Relaxed structures: Cmmm Nb5B6(010) on Fm-3m SrSe(100)

9 cells of Nb5B6(010) on 5 of SrSe(100), with [001] along [01-3]; the film is strained by +4.5% and −0.1% in the plane and −0.7% along its normal. The learned potential PET-MAD placed the film on the substrate, for up to three pairs of terminations. DFT then relaxed up to 6 Å on each side of the interface, with the rest of the substrate held and the rest of the film rigid, and the same atoms of each slab alone.

The strained slab of Cmmm Nb5B6(010) alone (108 B and 90 Nb atoms), relaxed in r2SCAN+rVV10:
198
Lattice="4.4203 8.8405 0 -8.8405 4.4203 0 0 0 34.56" pbc="T T F"
Nb -0.723 3.643 6.94
Nb -3.67 5.117 6.94
Nb -6.617 6.59 6.94
Nb 0.75 6.59 6.94
Nb -2.197 8.064 6.94
Nb -5.144 9.537 6.94
Nb 2.223 9.537 6.94
Nb -0.723 11.01 6.94
Nb -3.67 12.484 6.94
B 0.013 1.433 7.633
B -2.934 2.907 7.633
B -5.88 4.38 7.633
B 1.487 4.38 7.633
B -1.46 5.853 7.633
B -4.407 7.327 7.633
B 2.96 7.327 7.633
B 0.013 8.8 7.633
B -2.934 10.274 7.633
B -1.459 2.17 8.631
B -4.406 3.643 8.631
B -7.353 5.116 8.631
B 0.014 5.116 8.631
B -2.933 6.59 8.631
B -5.88 8.063 8.631
B 1.488 8.063 8.631
B -1.459 9.537 8.631
B -4.406 11.01 8.631
Nb 0.751 2.906 9.368
Nb -2.196 4.38 9.368
Nb -5.143 5.853 9.368
Nb 2.224 5.853 9.368
Nb -0.723 7.327 9.368
Nb -3.67 8.8 9.368
Nb 3.698 8.8 9.368
Nb 0.751 10.273 9.368
Nb -2.196 11.747 9.368
Nb -1.46 2.17 11.226
Nb -4.406 3.643 11.226
Nb -7.353 5.117 11.226
Nb 0.014 5.117 11.226
Nb -2.933 6.59 11.226
Nb -5.88 8.063 11.226
Nb 1.487 8.063 11.226
Nb -1.46 9.537 11.226
Nb -4.406 11.01 11.226
B 0.751 2.906 11.929
B -2.196 4.379 11.929
B -5.143 5.853 11.929
B 2.224 5.853 11.929
B -0.723 7.326 11.929
B -3.67 8.799 11.929
B 3.697 8.799 11.929
B 0.751 10.273 11.929
B -2.196 11.746 11.929
B -0.723 3.644 12.896
B -3.67 5.117 12.896
B -6.617 6.591 12.896
B 0.75 6.591 12.896
B -2.196 8.064 12.896
B -5.143 9.538 12.896
B 2.224 9.538 12.896
B -0.723 11.011 12.896
B -3.67 12.484 12.896
Nb 0.014 1.434 13.788
Nb -2.933 2.907 13.788
Nb -5.88 4.381 13.788
Nb 1.487 4.381 13.788
Nb -1.46 5.854 13.788
Nb -4.407 7.328 13.788
Nb 2.961 7.328 13.788
Nb 0.014 8.801 13.788
Nb -2.933 10.274 13.788
B -0.724 3.643 14.683
B -3.671 5.117 14.683
B -6.618 6.59 14.683
B 0.749 6.59 14.683
B -2.198 8.064 14.683
B -5.144 9.537 14.683
B 2.223 9.537 14.683
B -0.724 11.011 14.683
B -3.671 12.484 14.683
B 0.749 2.907 15.649
B -2.198 4.38 15.649
B -5.145 5.853 15.649
B 2.222 5.853 15.649
B -0.725 7.327 15.649
B -3.671 8.8 15.649
B 3.696 8.8 15.649
B 0.749 10.274 15.649
B -2.198 11.747 15.649
Nb -1.461 2.17 16.369
Nb -4.408 3.643 16.369
Nb -7.355 5.117 16.369
Nb 0.012 5.117 16.369
Nb -2.935 6.59 16.369
Nb -5.881 8.063 16.369
Nb 1.486 8.063 16.369
Nb -1.461 9.537 16.369
Nb -4.408 11.01 16.369
Nb 0.749 2.907 18.186
Nb -2.198 4.38 18.186
Nb -5.145 5.854 18.186
Nb 2.222 5.854 18.186
Nb -0.725 7.327 18.186
Nb -3.671 8.8 18.186
Nb 3.696 8.8 18.186
Nb 0.749 10.274 18.186
Nb -2.198 11.747 18.186
B -1.46 2.169 18.904
B -4.407 3.643 18.904
B -7.354 5.116 18.904
B 0.013 5.116 18.904
B -2.934 6.589 18.904
B -5.881 8.063 18.904
B 1.486 8.063 18.904
B -1.46 9.536 18.904
B -4.407 11.01 18.904
B 0.012 1.433 19.97
B -2.934 2.907 19.97
B -5.881 4.38 19.97
B 1.486 4.38 19.97
B -1.461 5.854 19.97
B -4.408 7.327 19.97
B 2.959 7.327 19.97
B 0.012 8.8 19.97
B -2.934 10.274 19.97
Nb -0.724 3.643 20.686
Nb -3.671 5.116 20.686
Nb -6.617 6.59 20.686
Nb 0.75 6.59 20.686
Nb -2.197 8.063 20.686
Nb -5.144 9.537 20.686
Nb 2.223 9.537 20.686
Nb -0.724 11.01 20.686
Nb -3.671 12.484 20.686
Nb 0.013 1.433 22.503
Nb -2.934 2.907 22.503
Nb -5.881 4.38 22.503
Nb 1.486 4.38 22.503
Nb -1.461 5.854 22.503
Nb -4.408 7.327 22.503
Nb 2.96 7.327 22.503
Nb 0.013 8.8 22.503
Nb -2.934 10.274 22.503
B -0.725 3.643 23.222
B -3.671 5.117 23.222
B -6.618 6.59 23.222
B 0.749 6.59 23.222
B -2.198 8.064 23.222
B -5.145 9.537 23.222
B 2.222 9.537 23.222
B -0.725 11.011 23.222
B -3.672 12.484 23.222
B 0.746 2.908 24.178
B -2.201 4.381 24.178
B -5.148 5.854 24.178
B 2.219 5.854 24.178
B -0.727 7.328 24.178
B -3.674 8.801 24.178
B 3.693 8.801 24.178
B 0.746 10.275 24.178
B -2.201 11.748 24.178
Nb -1.464 2.171 25.074
Nb -4.411 3.645 25.074
Nb -7.358 5.118 25.074
Nb 0.009 5.118 25.074
Nb -2.937 6.591 25.074
Nb -5.884 8.065 25.074
Nb 1.483 8.065 25.074
Nb -1.464 9.538 25.074
Nb -4.411 11.012 25.074
B 0.746 2.906 25.956
B -2.201 4.379 25.956
B -5.148 5.853 25.956
B 2.219 5.853 25.956
B -0.728 7.326 25.956
B -3.674 8.8 25.956
B 3.693 8.8 25.956
B 0.746 10.273 25.956
B -2.201 11.746 25.956
B -0.728 3.641 26.909
B -3.675 5.115 26.909
B -6.622 6.588 26.909
B 0.746 6.588 26.909
B -2.201 8.061 26.909
B -5.148 9.535 26.909
B 2.219 9.535 26.909
B -0.728 11.008 26.909
B -3.675 12.482 26.909
Nb 0.01 1.432 27.584
Nb -2.937 2.905 27.584
Nb -5.884 4.379 27.584
Nb 1.483 4.379 27.584
Nb -1.464 5.852 27.584
Nb -4.41 7.325 27.584
Nb 2.957 7.326 27.584
Nb 0.01 8.799 27.584
Nb -2.937 10.272 27.584

The interface (108 B, 90 Nb, 30 Se and 30 Sr atoms), relaxed in r2SCAN+rVV10:
258
Lattice="4.4203 8.8405 0 -8.8405 4.4203 0 0 0 53.76" pbc="T T F"
Se 0.001 0.004 7.403
Se -4.42 4.425 7.403
Se 0.001 4.425 7.403
Se -4.42 8.845 7.403
Se 0.001 8.845 7.403
Sr -2.209 2.214 7.485
Sr -6.629 6.634 7.485
Sr -2.209 6.634 7.485
Sr 2.212 6.634 7.485
Sr -2.209 11.054 7.485
Se -2.21 2.214 10.548
Sr -8.835 4.425 10.522
Sr -4.415 4.425 10.522
Sr 0.005 4.425 10.522
Se -6.63 6.634 10.548
Se -2.21 6.634 10.548
Se 2.211 6.634 10.548
Sr -4.415 8.845 10.522
Sr 0.005 8.845 10.522
Se -2.21 11.054 10.548
Se 0 0 13.658
Sr -2.21 2.21 13.658
Se -4.42 4.42 13.658
Se 0 4.42 13.658
Sr -6.63 6.63 13.658
Sr -2.21 6.63 13.658
Sr 2.21 6.63 13.658
Se -4.42 8.841 13.658
Se 0 8.841 13.658
Sr -2.21 11.051 13.658
Sr 0 0 16.784
Se -2.21 2.21 16.784
Sr -4.42 4.42 16.784
Sr 0 4.42 16.784
Se -6.63 6.63 16.784
Se -2.21 6.63 16.784
Se 2.21 6.63 16.784
Sr -4.42 8.841 16.784
Sr 0 8.841 16.784
Se -2.21 11.051 16.784
Se 0.005 0.007 19.862
Sr -2.227 2.191 19.934
Se -0.012 4.386 19.867
Sr -6.624 6.621 19.929
Sr -2.209 6.599 19.932
Sr 2.209 6.617 19.872
Se -4.404 8.815 19.858
Se -0.025 8.832 19.855
Sr -2.219 11.048 19.931
Se -4.424 4.407 19.97
Sr -0.038 4.494 22.91
Se 2.214 6.605 22.932
Sr -4.521 8.767 22.885
Sr 0.073 8.844 22.883
Sr -4.368 13.159 22.896
Sr -4.437 4.369 23.123
Se -2.205 2.062 23.221
Se -2.113 6.612 23.243
Se -6.662 6.71 23.215
Se -2.325 10.996 23.205
Nb 2.201 6.545 25.626
Nb -3.616 2.086 25.714
Nb -6.683 3.498 25.726
Nb -2.204 5.154 25.729
Nb -5.27 6.572 25.711
Nb -0.852 0.756 25.781
Nb 0.809 3.482 25.773
Nb -0.865 7.935 25.773
Nb -3.605 9.551 25.789
B -4.447 4.328 26.32
B 0.034 5.76 26.392
B 1.415 8.714 26.425
B -5.881 8.784 26.424
B -4.487 11.735 26.407
B -1.477 2.93 26.46
B -7.406 5.727 26.452
B -3.041 7.296 26.464
B -1.423 10.192 26.459
B -2.983 3.608 27.314
B -5.905 5.045 27.31
B 1.469 5.066 27.312
B -4.455 8.025 27.342
B 2.911 8.011 27.318
B -0.011 9.465 27.339
B -0.02 2.119 27.387
B -1.497 6.524 27.389
B -2.965 10.971 27.392
Nb -2.236 1.378 28.272
Nb -5.178 2.863 28.258
Nb -8.129 4.321 28.278
Nb -0.754 4.335 28.277
Nb -3.707 5.788 28.258
Nb -6.648 7.276 28.272
Nb 0.72 7.265 28.255
Nb -2.232 8.746 28.285
Nb -5.183 10.229 28.258
B -2.975 3.595 29.149
B -5.909 5.057 29.148
B -0.021 2.117 29.175
B 1.454 5.066 29.153
B -1.493 6.536 29.167
B -4.449 8.012 29.164
B 2.922 8.008 29.155
B -0.016 9.48 29.163
B -2.97 10.957 29.169
B -1.499 2.855 30.125
B -4.442 4.326 30.118
B -7.385 5.799 30.125
B -0.017 5.802 30.125
B -2.973 7.269 30.125
B 1.452 8.742 30.123
B -5.916 8.751 30.123
B -1.491 10.223 30.126
B -4.446 11.692 30.127
Nb -0.758 0.643 30.85
Nb -3.705 2.116 30.85
Nb -6.652 3.59 30.85
Nb 0.715 3.59 30.85
Nb -2.232 5.063 30.85
Nb -5.179 6.536 30.85
Nb 2.188 6.536 30.85
Nb -0.758 8.01 30.85
Nb -3.705 9.483 30.85
Nb -1.495 2.853 32.666
Nb -4.442 4.326 32.666
Nb -7.389 5.8 32.666
Nb -0.022 5.8 32.666
Nb -2.969 7.273 32.666
Nb -5.915 8.747 32.666
Nb 1.452 8.747 32.666
Nb -1.495 10.22 32.666
Nb -4.442 11.693 32.666
B -0.758 0.642 33.385
B -3.705 2.115 33.385
B -6.651 3.589 33.385
B 0.716 3.589 33.385
B -2.231 5.062 33.385
B -5.178 6.536 33.385
B 2.189 6.536 33.385
B -0.758 8.009 33.385
B -3.705 9.482 33.385
B -2.232 1.379 34.45
B -5.179 2.853 34.45
B -8.125 4.326 34.45
B -0.758 4.326 34.45
B -3.705 5.8 34.45
B -6.652 7.273 34.45
B 0.715 7.273 34.45
B -2.232 8.747 34.45
B -5.179 10.22 34.45
Nb -0.021 2.116 35.166
Nb -2.968 3.589 35.166
Nb -5.915 5.063 35.166
Nb 1.453 5.063 35.166
Nb -1.494 6.536 35.166
Nb -4.441 8.009 35.166
Nb 2.926 8.009 35.166
Nb -0.021 9.483 35.166
Nb -2.968 10.956 35.166
Nb -2.231 1.38 36.983
Nb -5.178 2.853 36.983
Nb -8.125 4.326 36.983
Nb -0.758 4.326 36.983
Nb -3.705 5.8 36.983
Nb -6.651 7.273 36.983
Nb 0.716 7.273 36.983
Nb -2.231 8.747 36.983
Nb -5.178 10.22 36.983
B -0.02 2.115 37.704
B -2.967 3.589 37.704
B -5.914 5.062 37.704
B 1.453 5.062 37.704
B -1.494 6.536 37.704
B -4.44 8.009 37.704
B 2.927 8.009 37.704
B -0.02 9.482 37.704
B -2.967 10.956 37.704
B -1.494 2.853 38.671
B -4.441 4.327 38.671
B -7.387 5.8 38.671
B -0.02 5.8 38.671
B -2.967 7.274 38.671
B -5.914 8.747 38.671
B 1.453 8.747 38.671
B -1.494 10.22 38.671
B -4.441 11.694 38.671
Nb -0.757 0.644 39.563
Nb -3.704 2.117 39.563
Nb -6.651 3.59 39.563
Nb 0.717 3.59 39.563
Nb -2.23 5.064 39.563
Nb -5.177 6.537 39.563
Nb 2.19 6.537 39.563
Nb -0.757 8.011 39.563
Nb -3.704 9.484 39.563
B -1.495 2.853 40.458
B -4.442 4.326 40.458
B -7.388 5.8 40.458
B -0.021 5.8 40.458
B -2.968 7.273 40.458
B -5.915 8.747 40.458
B 1.452 8.747 40.458
B -1.495 10.22 40.458
B -4.442 11.694 40.458
B -0.022 2.116 41.424
B -2.969 3.59 41.424
B -5.915 5.063 41.424
B 1.452 5.063 41.424
B -1.495 6.536 41.424
B -4.442 8.01 41.424
B 2.925 8.01 41.424
B -0.022 9.483 41.424
B -2.969 10.957 41.424
Nb -2.232 1.38 42.132
Nb -5.179 2.854 42.132
Nb -8.125 4.327 42.132
Nb -0.758 4.327 42.132
Nb -3.705 5.801 42.132
Nb -6.652 7.274 42.132
Nb 0.715 7.274 42.132
Nb -2.232 8.747 42.132
Nb -5.179 10.221 42.132
Nb -0.021 2.115 43.954
Nb -2.968 3.588 43.954
Nb -5.915 5.062 43.954
Nb 1.453 5.062 43.954
Nb -1.494 6.535 43.954
Nb -4.441 8.008 43.954
Nb 2.926 8.008 43.954
Nb -0.021 9.482 43.954
Nb -2.968 10.955 43.954
B -2.232 1.378 44.667
B -5.178 2.852 44.667
B -8.125 4.325 44.667
B -0.758 4.325 44.667
B -3.705 5.798 44.667
B -6.652 7.272 44.667
B 0.715 7.272 44.667
B -2.232 8.745 44.667
B -5.178 10.219 44.667
B -0.76 0.64 45.697
B -3.706 2.114 45.697
B -6.653 3.587 45.697
B 0.714 3.587 45.697
B -2.233 5.061 45.697
B -5.18 6.534 45.697
B 2.187 6.534 45.697
B -0.76 8.008 45.697
B -3.706 9.481 45.697
Nb -1.495 2.852 46.377
Nb -4.442 4.326 46.377
Nb -7.389 5.799 46.377
Nb -0.022 5.799 46.377
Nb -2.969 7.272 46.377
Nb -5.915 8.746 46.377
Nb 1.452 8.746 46.377
Nb -1.495 10.219 46.377
Nb -4.442 11.693 46.377

The strained slab of Cmmm Nb5B6(010) alone (108 B and 90 Nb atoms), relaxed in r2SCAN+rVV10:
198
Lattice="4.4203 8.8405 0 -8.8405 4.4203 0 0 0 34.56" pbc="T T F"
Nb -0.758 0.632 6.95
Nb -3.705 2.105 6.95
Nb -6.652 3.579 6.951
Nb 0.715 3.579 6.95
Nb -2.232 5.052 6.95
Nb -5.179 6.526 6.95
Nb 2.188 6.526 6.95
Nb -0.759 7.999 6.95
Nb -3.705 9.473 6.95
B -1.495 2.842 7.635
B -4.442 4.315 7.635
B -7.389 5.789 7.635
B -0.022 5.789 7.635
B -2.969 7.262 7.635
B -5.916 8.736 7.635
B 1.451 8.736 7.635
B -1.495 10.209 7.635
B -4.442 11.682 7.635
B -0.022 2.106 8.544
B -2.969 3.579 8.544
B -5.916 5.052 8.544
B 1.451 5.052 8.544
B -1.495 6.526 8.544
B -4.442 7.999 8.544
B 2.925 7.999 8.544
B -0.022 9.473 8.544
B -2.969 10.946 8.544
Nb -2.232 1.369 9.473
Nb -5.179 2.842 9.473
Nb -8.126 4.316 9.473
Nb -0.759 4.316 9.473
Nb -3.706 5.789 9.473
Nb -6.653 7.262 9.473
Nb 0.714 7.262 9.473
Nb -2.233 8.736 9.473
Nb -5.179 10.209 9.473
B -0.022 2.106 10.366
B -2.969 3.579 10.366
B -5.916 5.052 10.366
B 1.451 5.052 10.366
B -1.496 6.526 10.366
B -4.442 7.999 10.366
B 2.925 7.999 10.366
B -0.022 9.473 10.366
B -2.969 10.946 10.366
B -1.495 2.842 11.331
B -4.442 4.315 11.331
B -7.389 5.789 11.331
B -0.022 5.789 11.331
B -2.969 7.262 11.331
B -5.915 8.736 11.331
B 1.452 8.736 11.331
B -1.495 10.209 11.331
B -4.442 11.682 11.331
Nb -0.758 0.632 12.057
Nb -3.705 2.105 12.057
Nb -6.652 3.579 12.057
Nb 0.715 3.579 12.057
Nb -2.232 5.052 12.057
Nb -5.179 6.526 12.057
Nb 2.188 6.526 12.057
Nb -0.758 7.999 12.057
Nb -3.705 9.472 12.057
Nb -1.495 2.842 13.873
Nb -4.442 4.316 13.873
Nb -7.389 5.789 13.873
Nb -0.022 5.789 13.873
Nb -2.969 7.262 13.873
Nb -5.916 8.736 13.873
Nb 1.452 8.736 13.873
Nb -1.495 10.209 13.873
Nb -4.442 11.683 13.873
B -0.758 0.631 14.591
B -3.705 2.104 14.591
B -6.652 3.578 14.591
B 0.716 3.578 14.591
B -2.231 5.051 14.591
B -5.178 6.525 14.591
B 2.189 6.525 14.591
B -0.758 7.998 14.591
B -3.705 9.472 14.591
B -2.232 1.369 15.657
B -5.179 2.842 15.657
B -8.125 4.316 15.657
B -0.758 4.316 15.657
B -3.705 5.789 15.657
B -6.652 7.262 15.657
B 0.715 7.262 15.657
B -2.232 8.736 15.657
B -5.179 10.209 15.657
Nb -0.021 2.105 16.373
Nb -2.968 3.578 16.373
Nb -5.915 5.052 16.373
Nb 1.452 5.052 16.373
Nb -1.494 6.525 16.373
Nb -4.441 7.999 16.373
Nb 2.926 7.999 16.373
Nb -0.021 9.472 16.373
Nb -2.968 10.945 16.373
Nb -2.231 1.369 18.19
Nb -5.178 2.842 18.19
Nb -8.125 4.316 18.19
Nb -0.758 4.316 18.19
Nb -3.705 5.789 18.19
Nb -6.652 7.262 18.19
Nb 0.715 7.262 18.19
Nb -2.231 8.736 18.19
Nb -5.178 10.209 18.19
B -0.02 2.104 18.911
B -2.967 3.578 18.911
B -5.914 5.051 18.911
B 1.453 5.051 18.911
B -1.494 6.525 18.911
B -4.44 7.998 18.911
B 2.927 7.998 18.911
B -0.02 9.472 18.911
B -2.967 10.945 18.911
B -1.494 2.843 19.878
B -4.441 4.316 19.878
B -7.388 5.79 19.878
B -0.02 5.79 19.878
B -2.967 7.263 19.878
B -5.914 8.736 19.878
B 1.453 8.736 19.878
B -1.494 10.21 19.878
B -4.441 11.683 19.878
Nb -0.757 0.633 20.771
Nb -3.704 2.106 20.771
Nb -6.651 3.58 20.771
Nb 0.716 3.58 20.771
Nb -2.231 5.053 20.771
Nb -5.177 6.526 20.771
Nb 2.19 6.526 20.771
Nb -0.757 8 20.771
Nb -3.704 9.473 20.771
B -1.495 2.842 21.665
B -4.442 4.316 21.665
B -7.389 5.789 21.665
B -0.021 5.789 21.665
B -2.968 7.263 21.665
B -5.915 8.736 21.665
B 1.452 8.736 21.665
B -1.495 10.209 21.665
B -4.442 11.683 21.665
B -0.022 2.105 22.631
B -2.969 3.579 22.631
B -5.915 5.052 22.631
B 1.452 5.052 22.631
B -1.495 6.526 22.631
B -4.442 7.999 22.631
B 2.925 7.999 22.631
B -0.022 9.472 22.631
B -2.969 10.946 22.631
Nb -2.232 1.369 23.339
Nb -5.179 2.843 23.339
Nb -8.126 4.316 23.339
Nb -0.758 4.316 23.339
Nb -3.705 5.79 23.339
Nb -6.652 7.263 23.339
Nb 0.715 7.263 23.339
Nb -2.232 8.737 23.339
Nb -5.179 10.21 23.339
Nb -0.021 2.104 25.161
Nb -2.968 3.578 25.161
Nb -5.915 5.051 25.161
Nb 1.453 5.051 25.161
Nb -1.494 6.524 25.161
Nb -4.441 7.998 25.161
Nb 2.926 7.998 25.161
Nb -0.021 9.471 25.161
Nb -2.968 10.944 25.161
B -2.232 1.367 25.875
B -5.179 2.841 25.875
B -8.125 4.314 25.875
B -0.758 4.314 25.875
B -3.705 5.788 25.875
B -6.652 7.261 25.875
B 0.715 7.261 25.875
B -2.232 8.735 25.875
B -5.179 10.208 25.875
B -0.76 0.63 26.904
B -3.707 2.103 26.904
B -6.653 3.576 26.904
B 0.714 3.576 26.904
B -2.233 5.05 26.904
B -5.18 6.523 26.904
B 2.187 6.523 26.904
B -0.76 7.997 26.904
B -3.707 9.47 26.904
Nb -1.495 2.842 27.584
Nb -4.442 4.315 27.584
Nb -7.389 5.788 27.584
Nb -0.022 5.788 27.584
Nb -2.969 7.262 27.584
Nb -5.916 8.735 27.584
Nb 1.452 8.735 27.584
Nb -1.495 10.209 27.584
Nb -4.442 11.682 27.584
